Relaxed structures: Fddd TiGe2(010) on R-3m Bi(0001)

3 cells of TiGe2(010) on 4 of Bi(0001), with [301] along [1-210]; the film is strained by +4.1% and +3.5% in the plane and −1.3% along its normal. The learned potential PET-MAD placed the film on the substrate, for up to three pairs of terminations. DFT then relaxed up to 6 Å on each side of the interface, with the rest of the substrate held and the rest of the film rigid, and the same atoms of each slab alone.

The interface (24 Bi, 36 Ge and 18 Ti atoms), relaxed in r2SCAN+rVV10:
78
Lattice="9.0474 0 0 -4.5237 7.8353 0 0 0 38.4" pbc="T T F"
Bi -0.006 2.616 7.551
Bi 4.518 2.616 7.551
Bi -2.268 6.534 7.551
Bi 2.256 6.534 7.551
Bi 4.516 0.007 9.152
Bi 9.04 0.007 9.152
Bi 2.254 3.924 9.152
Bi 6.778 3.924 9.152
Bi 2.259 1.305 11.698
Bi 6.783 1.305 11.698
Bi -0.003 5.223 11.698
Bi 4.521 5.223 11.698
Bi 4.495 2.621 13.333
Bi 0.009 2.654 13.29
Bi 2.247 6.519 13.323
Bi -2.268 6.549 13.366
Bi 8.584 0.462 15.572
Bi 0.104 7.354 15.794
Bi 3.265 3.652 16.304
Bi 6.227 1.909 17.001
Bi 2.184 0.924 17.086
Bi 0.468 4.676 17.389
Bi -2.664 5.185 17.841
Bi 3.72 6.744 18.203
Ge 3.957 3.737 19.137
Ge -0.436 1.729 19.268
Ge -0.397 6.961 19.317
Ti 1.634 0.089 19.88
Ti 6.274 2.776 19.939
Ti 1.797 5.358 19.955
Ge 6.346 0.156 20.494
Ge 1.781 2.711 20.501
Ge -2.701 5.333 20.712
Ge 4.043 1.389 21.171
Ge -0.475 4.022 21.206
Ge 4.041 6.634 21.28
Ti -0.508 1.394 22.033
Ti 4.049 4.024 21.952
Ti -0.519 6.599 22.03
Ge 1.772 0.12 22.693
Ge 6.284 2.71 22.709
Ge 1.771 5.316 22.704
Ge 6.274 0.085 23.395
Ge 1.773 2.703 23.391
Ge -2.759 5.321 23.466
Ti 4.02 1.397 24.025
Ti -0.482 4.003 24.029
Ti 4.023 6.631 24.049
Ge -0.499 1.396 24.805
Ge 4.025 4.008 24.805
Ge -0.499 6.619 24.805
Ge 1.763 0.089 25.55
Ge 6.287 2.701 25.55
Ge 1.763 5.313 25.55
Ti 6.284 0.091 26.293
Ti 1.76 2.703 26.293
Ti -2.763 5.315 26.293
Ge 4.024 1.4 26.998
Ge -0.499 4.011 26.998
Ge 4.024 6.623 26.998
Ge -0.499 1.405 27.565
Ge 4.025 4.017 27.565
Ge -0.499 6.628 27.565
Ti 1.76 0.096 28.263
Ti 6.283 2.707 28.263
Ti 1.76 5.319 28.263
Ge 6.292 0.093 29.224
Ge 1.768 2.705 29.224
Ge -2.756 5.317 29.224
Ge 4.031 1.394 29.831
Ge -0.493 4.005 29.831
Ge 4.031 6.617 29.831
Ti -0.486 1.391 30.247
Ti 4.038 4.003 30.247
Ti -0.486 6.615 30.247
Ge 1.778 0.079 30.926
Ge 6.301 2.691 30.926
Ge 1.778 5.303 30.926

The strained slab of Fddd TiGe2(010) alone (36 Ge and 18 Ti atoms), relaxed in r2SCAN+rVV10:
54
Lattice="9.0474 0 0 -4.5237 7.8353 0 0 0 25.6" pbc="T T F"
Ge -0.536 1.127 6.936
Ge 3.988 3.743 6.935
Ge -0.536 6.351 6.934
Ti 1.8 0.037 7.624
Ti 6.323 2.649 7.625
Ti 1.8 5.26 7.624
Ge 6.14 0.041 7.963
Ge 1.619 2.652 7.962
Ge -2.905 5.265 7.966
Ge 3.955 1.449 8.708
Ge -0.567 4.06 8.707
Ge 3.955 6.673 8.706
Ti -0.482 1.425 9.659
Ti 4.041 4.036 9.66
Ti -0.483 6.648 9.659
Ge 1.757 0.077 10.315
Ge 6.28 2.688 10.315
Ge 1.757 5.3 10.315
Ge 6.276 0.094 10.981
Ge 1.752 2.706 10.981
Ge -2.771 5.318 10.98
Ti 4.014 1.414 11.597
Ti -0.509 4.026 11.597
Ti 4.014 6.638 11.597
Ge -0.511 1.41 12.425
Ge 4.013 4.022 12.425
Ge -0.511 6.634 12.425
Ge 1.75 0.104 13.17
Ge 6.274 2.716 13.17
Ge 1.75 5.327 13.17
Ti 6.271 0.106 13.913
Ti 1.748 2.717 13.913
Ti -2.776 5.329 13.913
Ge 4.012 1.414 14.618
Ge -0.512 4.026 14.618
Ge 4.012 6.638 14.618
Ge -0.512 1.42 15.185
Ge 4.012 4.031 15.185
Ge -0.512 6.643 15.185
Ti 1.747 0.11 15.883
Ti 6.271 2.722 15.883
Ti 1.747 5.334 15.883
Ge 6.279 0.108 16.844
Ge 1.756 2.72 16.844
Ge -2.768 5.331 16.844
Ge 4.018 1.408 17.451
Ge -0.506 4.02 17.451
Ge 4.018 6.632 17.451
Ti -0.498 1.406 17.868
Ti 4.026 4.018 17.868
Ti -0.498 6.629 17.868
Ge 1.765 0.094 18.546
Ge 6.289 2.706 18.546
Ge 1.765 5.317 18.546
